Relaxed structures: P-43m Cu3NbSe4(110) on Fm-3m ThO2(110)

1 cell of Cu3NbSe4(110) on 2 of ThO2(110), with [001] along [001]; the film is strained by −0.6% and −0.6% in the plane and +0.5% along its normal. The learned potential PET-MAD placed the film on the substrate, for up to three pairs of terminations. DFT then relaxed up to 6 Å on each side of the interface, with the rest of the substrate held and the rest of the film rigid, and the same atoms of each slab alone.

The interface (18 Cu, 6 Nb, 40 O, 24 Se and 20 Th atoms), relaxed in r2SCAN+rVV10:
108
Lattice="0 5.5896 0 -7.9049 0 0 0 0 57.6" pbc="T T F"
O -3.952 1.472 7.047
O 0 1.472 7.047
O -3.952 4.104 7.05
O 0 4.104 7.05
Th -5.923 2.789 7.153
Th -1.971 2.789 7.153
Th -7.903 5.585 8.824
Th -3.951 5.585 8.824
O -5.926 1.411 8.949
O -1.974 1.411 8.949
O -5.928 4.168 8.95
O -1.976 4.168 8.95
O -3.954 1.395 10.924
O -0.001 1.395 10.924
Th -5.927 2.793 10.943
Th -1.974 2.793 10.943
O -3.953 4.188 10.922
O -0.001 4.188 10.922
Th -3.952 0 12.893
Th 0 0 12.893
O -5.929 1.397 12.893
O -1.976 1.397 12.893
O -5.929 4.192 12.893
O -1.976 4.192 12.893
O -3.952 1.397 14.869
O 0 1.397 14.869
Th -5.929 2.795 14.869
Th -1.976 2.795 14.869
O -3.952 4.192 14.869
O 0 4.192 14.869
Th -3.952 0 16.845
Th 0 0 16.845
O -5.929 1.397 16.845
O -1.976 1.397 16.845
O -5.929 4.192 16.845
O -1.976 4.192 16.845
O -3.952 1.397 18.822
O 0 1.397 18.822
Th -5.929 2.795 18.822
Th -1.976 2.795 18.822
O -3.952 4.192 18.822
O 0 4.192 18.822
Th -3.949 0.003 20.773
Th -0.005 0 20.771
O -5.92 1.396 20.812
O -1.984 1.407 20.783
O -5.931 4.197 20.777
O -1.982 4.199 20.806
O -7.897 4.191 22.75
O -3.893 1.373 22.821
O -0.048 1.37 22.765
Th -5.943 2.788 22.823
Th -1.969 2.832 22.838
O -3.988 4.191 22.759
Th -7.882 0.005 24.621
O -5.955 1.303 24.61
O -5.962 4.282 24.625
O -1.996 4.401 24.568
Th -4.036 5.555 24.616
O -1.814 1.482 24.854
Cu -2.294 1.652 26.664
Se -4.194 3.058 26.715
Se -6.147 0.222 28.584
Se -2.108 0.262 28.563
Nb -4.175 1.643 28.639
Cu -4.141 4.463 28.69
Cu -6.161 1.602 30.586
Cu -2.187 1.637 30.599
Se -0.213 3.047 30.585
Se -4.172 3.032 30.657
Se -6.124 0.222 32.586
Se -2.218 0.214 32.588
Nb -0.218 1.63 32.587
Cu -0.219 4.423 32.589
Cu -6.143 1.619 34.586
Cu -2.188 1.619 34.584
Se -4.163 3.034 34.578
Se -0.213 3.035 34.592
Se -6.171 0.214 36.584
Se -2.172 0.222 36.583
Nb -4.17 1.63 36.583
Cu -4.171 4.423 36.585
Cu -6.141 1.619 38.581
Cu -2.191 1.619 38.583
Se -4.165 3.035 38.589
Se -0.21 3.034 38.575
Se -6.124 0.222 40.579
Se -2.218 0.214 40.581
Nb -0.218 1.63 40.579
Cu -0.219 4.423 40.582
Cu -6.143 1.619 42.579
Cu -2.188 1.619 42.577
Se -4.163 3.034 42.572
Se -0.213 3.035 42.585
Se -6.171 0.214 44.577
Se -2.172 0.222 44.576
Nb -4.17 1.63 44.576
Cu -4.171 4.423 44.578
Cu -6.175 1.655 46.538
Cu -2.212 1.569 46.602
Se -4.173 3.038 46.577
Se -0.26 3.018 46.594
Se -6.069 0.205 48.474
Se -2.18 0.21 48.6
Nb -0.233 1.624 48.608
Cu -0.188 4.423 48.571
Cu -6.021 1.868 50.094
Se -0.005 3.094 50.588

The strained slab of P-43m Cu3NbSe4(110) alone (18 Cu, 6 Nb and 24 Se atoms), relaxed in r2SCAN+rVV10:
48
Lattice="0 5.5896 0 -7.9049 0 0 0 0 38.4" pbc="T T F"
Se -4.001 3.109 7.199
Cu -2.134 1.831 7.643
Se -6.161 0.231 9.178
Nb -4.213 1.653 9.186
Cu -4.159 4.446 9.218
Se -2.142 0.228 9.315
Cu -6.188 1.592 11.177
Cu -2.265 1.677 11.241
Se -4.241 3.054 11.208
Se -0.251 3.056 11.204
Se -6.156 0.239 13.204
Se -2.25 0.231 13.206
Nb -0.25 1.647 13.204
Cu -0.251 4.44 13.207
Cu -6.175 1.636 15.204
Cu -2.22 1.636 15.202
Se -4.195 3.051 15.197
Se -0.245 3.052 15.21
Se -6.203 0.231 17.202
Se -2.204 0.239 17.201
Nb -4.202 1.647 17.201
Cu -4.203 4.44 17.203
Cu -6.173 1.636 19.199
Cu -2.223 1.636 19.201
Se -4.197 3.052 19.207
Se -0.242 3.051 19.193
Se -6.156 0.239 21.197
Se -2.25 0.231 21.199
Nb -0.25 1.647 21.198
Cu -0.251 4.44 21.2
Cu -6.175 1.636 23.197
Cu -2.22 1.636 23.195
Se -4.195 3.051 23.189
Se -0.245 3.052 23.203
Se -6.203 0.231 25.195
Se -2.204 0.239 25.194
Nb -4.202 1.647 25.194
Cu -4.203 4.44 25.196
Cu -2.244 1.586 27.22
Cu -6.207 1.672 27.156
Se -0.292 3.035 27.212
Se -4.205 3.055 27.195
Se -6.101 0.222 29.092
Se -2.212 0.227 29.218
Nb -0.265 1.641 29.226
Cu -0.22 4.439 29.189
Cu -6.053 1.885 30.712
Se -0.037 3.111 31.206
